Relaxed structures from a DFT study of AlCl3 adsorbed on Al-terminated θ-CuAl2(001)

They can include metastable forms and reference structures, such as a clean host or a free molecule. Learned potentials proposed many of the starting structures, and made any amorphous part.

A slab (Al65Cl3Cu24), relaxed in rev-vdW-DF2 with the first 48 atoms held:
92
Lattice="12.0884 0 0 0 12.0884 0 0 0 25" pbc="T T F"
Al 3.979 0.957 6
Al 10.023 0.957 6
Al 0.957 2.065 6
Al 7.001 2.065 6
Al 5.088 3.979 6
Al 11.132 3.979 6
Al 2.065 5.088 6
Al 8.11 5.088 6
Al 3.979 7.001 6
Al 10.023 7.001 6
Al 0.957 8.11 6
Al 7.001 8.11 6
Al 5.088 10.023 6
Al 11.132 10.023 6
Al 2.065 11.132 6
Al 8.11 11.132 6
Cu 0 0 7.218
Cu 6.044 0 7.218
Cu 3.022 3.022 7.218
Cu 9.066 3.022 7.218
Cu 0 6.044 7.218
Cu 6.044 6.044 7.218
Cu 3.022 9.066 7.218
Cu 9.066 9.066 7.218
Al 2.065 0.957 8.435
Al 8.11 0.957 8.435
Al 5.088 2.065 8.435
Al 11.132 2.065 8.435
Al 0.957 3.979 8.435
Al 7.001 3.979 8.435
Al 3.979 5.088 8.435
Al 10.023 5.088 8.435
Al 2.065 7.001 8.435
Al 8.11 7.001 8.435
Al 5.088 8.11 8.435
Al 11.132 8.11 8.435
Al 0.957 10.023 8.435
Al 7.001 10.023 8.435
Al 3.979 11.132 8.435
Al 10.023 11.132 8.435
Cu 0 0 9.653
Cu 6.044 0 9.653
Cu 3.022 3.022 9.653
Cu 9.066 3.022 9.653
Cu 0 6.044 9.653
Cu 6.044 6.044 9.653
Cu 3.022 9.066 9.653
Cu 9.066 9.066 9.653
Al 3.957 0.957 10.821
Al 0.942 2.066 10.79
Al 7.014 2.063 10.847
Al 11.146 3.947 10.785
Al 5.117 3.957 10.78
Al 2.085 5.085 10.829
Al 8.114 5.075 10.843
Al 3.985 6.984 10.822
Al 10.011 6.981 10.793
Al 0.943 8.127 10.815
Al 6.998 8.121 10.819
Al 5.101 10.017 10.822
Al 11.125 10.034 10.837
Al 2.057 11.148 10.816
Al 8.116 11.169 10.785
Al 9.999 0.981 10.862
Cu 5.997 0.013 12.108
Cu 3.018 3.015 12.127
Cu 9.057 3.021 12.129
Cu 0.037 6.032 12.116
Cu 6.089 6.032 12.149
Cu 3.027 9.062 12.129
Cu 9.069 9.078 12.118
Cu 12.025 0.026 12.161
Al 5.179 2.2 13.05
Al 0.832 3.831 13.034
Al 9.834 11.254 13.033
Al 2.021 0.958 13.128
Al 4.024 5.065 13.127
Al 10.054 5.1 13.079
Al 2.159 6.927 13.08
Al 8.207 6.971 13.077
Al 11.161 8.117 13.098
Al 5.163 8.171 13.088
Al 0.916 9.993 13.102
Al 7.001 10.061 13.118
Al 3.888 11.192 13.09
Al 7.88 1.05 13.322
Al 7.092 4.045 13.336
Al 11.004 2.033 13.36
Al 8.178 1.935 15.679
Cl 10.507 2.009 15.722
Cl 7.65 4.196 15.687
Cl 7.579 1.184 17.574

A slab (Al65Cl3Cu24), relaxed in rev-vdW-DF2 with the first 48 atoms held:
92
Lattice="12.0884 0 0 0 12.0884 0 0 0 25" pbc="T T F"
Al 3.979 0.957 6
Al 10.023 0.957 6
Al 0.957 2.065 6
Al 7.001 2.065 6
Al 5.088 3.979 6
Al 11.132 3.979 6
Al 2.065 5.088 6
Al 8.11 5.088 6
Al 3.979 7.001 6
Al 10.023 7.001 6
Al 0.957 8.11 6
Al 7.001 8.11 6
Al 5.088 10.023 6
Al 11.132 10.023 6
Al 2.065 11.132 6
Al 8.11 11.132 6
Cu 0 0 7.218
Cu 6.044 0 7.218
Cu 3.022 3.022 7.218
Cu 9.066 3.022 7.218
Cu 0 6.044 7.218
Cu 6.044 6.044 7.218
Cu 3.022 9.066 7.218
Cu 9.066 9.066 7.218
Al 2.065 0.957 8.435
Al 8.11 0.957 8.435
Al 5.088 2.065 8.435
Al 11.132 2.065 8.435
Al 0.957 3.979 8.435
Al 7.001 3.979 8.435
Al 3.979 5.088 8.435
Al 10.023 5.088 8.435
Al 2.065 7.001 8.435
Al 8.11 7.001 8.435
Al 5.088 8.11 8.435
Al 11.132 8.11 8.435
Al 0.957 10.023 8.435
Al 7.001 10.023 8.435
Al 3.979 11.132 8.435
Al 10.023 11.132 8.435
Cu 0 0 9.653
Cu 6.044 0 9.653
Cu 3.022 3.022 9.653
Cu 9.066 3.022 9.653
Cu 0 6.044 9.653
Cu 6.044 6.044 9.653
Cu 3.022 9.066 9.653
Cu 9.066 9.066 9.653
Al 3.945 0.963 10.794
Al 10.031 0.966 10.843
Al 6.984 2.07 10.809
Al 11.174 3.937 10.783
Al 5.09 3.963 10.812
Al 2.057 5.079 10.843
Al 8.134 5.085 10.818
Al 3.961 6.987 10.798
Al 10.026 6.976 10.819
Al 0.952 8.127 10.809
Al 6.989 8.122 10.819
Al 5.084 10.026 10.842
Al 11.148 10.021 10.812
Al 8.123 11.15 10.799
Al 2.059 11.165 10.794
Al 0.971 2.051 10.89
Cu 12.068 0.031 12.131
Cu 2.991 3.042 12.131
Cu 9.074 2.993 12.128
Cu 0.029 6.037 12.128
Cu 6.069 6.037 12.122
Cu 9.073 9.041 12.122
Cu 3.027 9.11 12.129
Cu 6 12.083 12.129
Al 3.773 11.338 13.032
Al 8.104 0.896 13.086
Al 5.059 2.081 13.116
Al 6.954 3.91 13.084
Al 10.074 5.036 13.119
Al 3.97 5.137 13.089
Al 8.208 6.902 13.075
Al 2.127 7.006 13.086
Al 5.119 8.131 13.1
Al 11.201 8.157 13.084
Al 6.979 9.991 13.1
Al 0.941 10.052 13.116
Al 9.973 11.14 13.089
Al 11.11 2.083 13.257
Al 0.941 4.003 13.259
Al 1.875 1.147 13.433
Cl 10.808 1.778 15.659
Al 1.017 2.005 15.71
Cl 1.246 4.302 15.66
Cl 1.654 1.367 17.634

A slab (Al65Cl3Cu24), relaxed in rev-vdW-DF2 with the first 48 atoms held:
92
Lattice="12.0884 0 0 0 12.0884 0 0 0 25" pbc="T T F"
Al 3.979 0.957 6
Al 10.023 0.957 6
Al 0.957 2.065 6
Al 7.001 2.065 6
Al 5.088 3.979 6
Al 11.132 3.979 6
Al 2.065 5.088 6
Al 8.11 5.088 6
Al 3.979 7.001 6
Al 10.023 7.001 6
Al 0.957 8.11 6
Al 7.001 8.11 6
Al 5.088 10.023 6
Al 11.132 10.023 6
Al 2.065 11.132 6
Al 8.11 11.132 6
Cu 0 0 7.218
Cu 6.044 0 7.218
Cu 3.022 3.022 7.218
Cu 9.066 3.022 7.218
Cu 0 6.044 7.218
Cu 6.044 6.044 7.218
Cu 3.022 9.066 7.218
Cu 9.066 9.066 7.218
Al 2.065 0.957 8.435
Al 8.11 0.957 8.435
Al 5.088 2.065 8.435
Al 11.132 2.065 8.435
Al 0.957 3.979 8.435
Al 7.001 3.979 8.435
Al 3.979 5.088 8.435
Al 10.023 5.088 8.435
Al 2.065 7.001 8.435
Al 8.11 7.001 8.435
Al 5.088 8.11 8.435
Al 11.132 8.11 8.435
Al 0.957 10.023 8.435
Al 7.001 10.023 8.435
Al 3.979 11.132 8.435
Al 10.023 11.132 8.435
Cu 0 0 9.653
Cu 6.044 0 9.653
Cu 3.022 3.022 9.653
Cu 9.066 3.022 9.653
Cu 0 6.044 9.653
Cu 6.044 6.044 9.653
Cu 3.022 9.066 9.653
Cu 9.066 9.066 9.653
Al 3.97 0.94 10.821
Al 10.01 0.939 10.79
Al 0.93 2.084 10.841
Al 7.002 2.081 10.823
Al 5.104 3.964 10.812
Al 2.061 5.08 10.82
Al 8.12 5.088 10.809
Al 3.956 6.974 10.813
Al 10.005 6.97 10.806
Al 0.945 8.1 10.819
Al 6.997 8.108 10.826
Al 5.104 10.005 10.809
Al 11.148 9.992 10.803
Al 2.076 11.132 10.819
Al 8.119 11.137 10.809
Al 11.133 3.976 10.883
Cu 6.043 0.004 12.125
Cu 3.039 2.992 12.109
Cu 6.027 6.041 12.12
Cu 12.058 6.017 12.122
Cu 3.015 9.039 12.122
Cu 9.059 9.043 12.119
Cu 0.005 12.067 12.117
Cu 9.103 3.026 12.164
Al 2.127 0.884 13.09
Al 8.136 0.905 13.087
Al 5.162 2.13 13.094
Al 0.958 3.908 13.073
Al 7.017 3.993 13.136
Al 3.936 5.09 13.106
Al 2.07 6.942 13.11
Al 8.165 6.905 13.064
Al 5.122 8.145 13.093
Al 11.15 8.113 13.104
Al 0.92 9.964 13.103
Al 6.975 9.999 13.105
Al 3.969 11.118 13.112
Al 9.989 11.117 13.075
Al 11.011 1.864 13.239
Al 10.035 5.088 13.29
Al 0.167 3.534 15.5
Cl 11.079 1.583 15.652
Cl 10.505 4.963 15.693
Cl 1.452 3.679 17.181

A slab (Al65Cl3Cu24), relaxed in rev-vdW-DF2 with the first 48 atoms held:
92
Lattice="12.0884 0 0 0 12.0884 0 0 0 25" pbc="T T F"
Al 3.979 0.957 6
Al 10.023 0.957 6
Al 0.957 2.065 6
Al 7.001 2.065 6
Al 5.088 3.979 6
Al 11.132 3.979 6
Al 2.065 5.088 6
Al 8.11 5.088 6
Al 3.979 7.001 6
Al 10.023 7.001 6
Al 0.957 8.11 6
Al 7.001 8.11 6
Al 5.088 10.023 6
Al 11.132 10.023 6
Al 2.065 11.132 6
Al 8.11 11.132 6
Cu 0 0 7.218
Cu 6.044 0 7.218
Cu 3.022 3.022 7.218
Cu 9.066 3.022 7.218
Cu 0 6.044 7.218
Cu 6.044 6.044 7.218
Cu 3.022 9.066 7.218
Cu 9.066 9.066 7.218
Al 2.065 0.957 8.435
Al 8.11 0.957 8.435
Al 5.088 2.065 8.435
Al 11.132 2.065 8.435
Al 0.957 3.979 8.435
Al 7.001 3.979 8.435
Al 3.979 5.088 8.435
Al 10.023 5.088 8.435
Al 2.065 7.001 8.435
Al 8.11 7.001 8.435
Al 5.088 8.11 8.435
Al 11.132 8.11 8.435
Al 0.957 10.023 8.435
Al 7.001 10.023 8.435
Al 3.979 11.132 8.435
Al 10.023 11.132 8.435
Cu 0 0 9.653
Cu 6.044 0 9.653
Cu 3.022 3.022 9.653
Cu 9.066 3.022 9.653
Cu 0 6.044 9.653
Cu 6.044 6.044 9.653
Cu 3.022 9.066 9.653
Cu 9.066 9.066 9.653
Al 9.987 0.936 10.768
Al 3.968 0.956 10.819
Al 0.952 2.078 10.816
Al 6.978 2.103 10.777
Al 5.091 3.991 10.826
Al 11.146 3.966 10.803
Al 2.08 5.101 10.813
Al 8.133 5.124 10.772
Al 3.972 6.999 10.808
Al 10.004 7.021 10.836
Al 0.928 8.136 10.777
Al 5.12 9.988 10.772
Al 2.086 11.148 10.797
Al 7.032 8.113 10.895
Al 11.106 10.021 10.857
Al 8.088 11.106 10.894
Cu 0.033 0.006 12.111
Cu 6.033 0.047 12.105
Cu 3.028 3.031 12.138
Cu 9.075 3.046 12.078
Cu 0.004 6.021 12.107
Cu 6.033 6.065 12.134
Cu 3.005 9.07 12.083
Cu 9.016 9.1 12.388
Al 9.971 5.139 13.032
Al 2.138 0.905 13.092
Al 8.078 1.049 13.092
Al 11.127 2.07 13.093
Al 5.158 2.16 13.083
Al 0.903 3.914 13.088
Al 7.032 4.005 13.095
Al 3.907 5.161 13.093
Al 2.052 7.02 13.101
Al 11.256 8.101 13.094
Al 5.079 8.164 13.071
Al 0.953 10.008 13.079
Al 3.976 11.121 13.089
Al 10.003 11.371 13.068
Al 6.785 10.125 13.24
Al 8.056 6.899 13.268
Al 9.044 9.266 14.863
Cl 8.044 7.343 15.632
Cl 7.316 10.606 15.562
Cl 10.634 9.674 16.246

A slab (Al65Cl3Cu24), relaxed in rev-vdW-DF2 with the first 48 atoms held:
92
Lattice="12.0884 0 0 0 12.0884 0 0 0 25" pbc="T T F"
Al 3.979 0.957 6
Al 10.023 0.957 6
Al 0.957 2.065 6
Al 7.001 2.065 6
Al 5.088 3.979 6
Al 11.132 3.979 6
Al 2.065 5.088 6
Al 8.11 5.088 6
Al 3.979 7.001 6
Al 10.023 7.001 6
Al 0.957 8.11 6
Al 7.001 8.11 6
Al 5.088 10.023 6
Al 11.132 10.023 6
Al 2.065 11.132 6
Al 8.11 11.132 6
Cu 0 0 7.218
Cu 6.044 0 7.218
Cu 3.022 3.022 7.218
Cu 9.066 3.022 7.218
Cu 0 6.044 7.218
Cu 6.044 6.044 7.218
Cu 3.022 9.066 7.218
Cu 9.066 9.066 7.218
Al 2.065 0.957 8.435
Al 8.11 0.957 8.435
Al 5.088 2.065 8.435
Al 11.132 2.065 8.435
Al 0.957 3.979 8.435
Al 7.001 3.979 8.435
Al 3.979 5.088 8.435
Al 10.023 5.088 8.435
Al 2.065 7.001 8.435
Al 8.11 7.001 8.435
Al 5.088 8.11 8.435
Al 11.132 8.11 8.435
Al 0.957 10.023 8.435
Al 7.001 10.023 8.435
Al 3.979 11.132 8.435
Al 10.023 11.132 8.435
Cu 0 0 9.653
Cu 6.044 0 9.653
Cu 3.022 3.022 9.653
Cu 9.066 3.022 9.653
Cu 0 6.044 9.653
Cu 6.044 6.044 9.653
Cu 3.022 9.066 9.653
Cu 9.066 9.066 9.653
Al 3.942 0.933 10.772
Al 6.963 2.088 10.777
Al 11.167 3.947 10.772
Al 5.075 3.975 10.826
Al 2.067 5.094 10.808
Al 8.111 5.098 10.82
Al 3.965 6.986 10.814
Al 10.007 6.981 10.798
Al 0.93 8.138 10.777
Al 6.989 8.114 10.817
Al 5.1 10.009 10.803
Al 2.046 11.15 10.836
Al 8.13 11.168 10.768
Al 10.048 0.978 10.895
Al 0.953 2.035 10.895
Al 11.135 10.048 10.857
Cu 3 3.032 12.134
Cu 9.019 3.033 12.105
Cu 6.035 6.038 12.139
Cu 12.085 6.061 12.083
Cu 9.061 9.033 12.112
Cu 3.046 9.062 12.107
Cu 6.019 12.079 12.078
Cu 12.055 0.052 12.386
Al 3.928 11.182 13.033
Al 8.016 0.989 13.092
Al 5.061 2.035 13.096
Al 6.906 3.908 13.083
Al 0.902 3.986 13.073
Al 10.035 5.09 13.09
Al 3.905 5.158 13.093
Al 8.162 6.927 13.092
Al 2.047 7.013 13.1
Al 11.151 8.115 13.078
Al 5.153 8.164 13.088
Al 0.968 9.901 13.096
Al 6.997 10.028 13.094
Al 9.783 11.152 13.066
Al 11.029 2.281 13.242
Al 2.167 1.009 13.267
Al 11.889 0.015 14.859
Cl 1.722 1.021 15.632
Cl 10.547 1.742 15.562
Cl 11.474 10.516 16.244
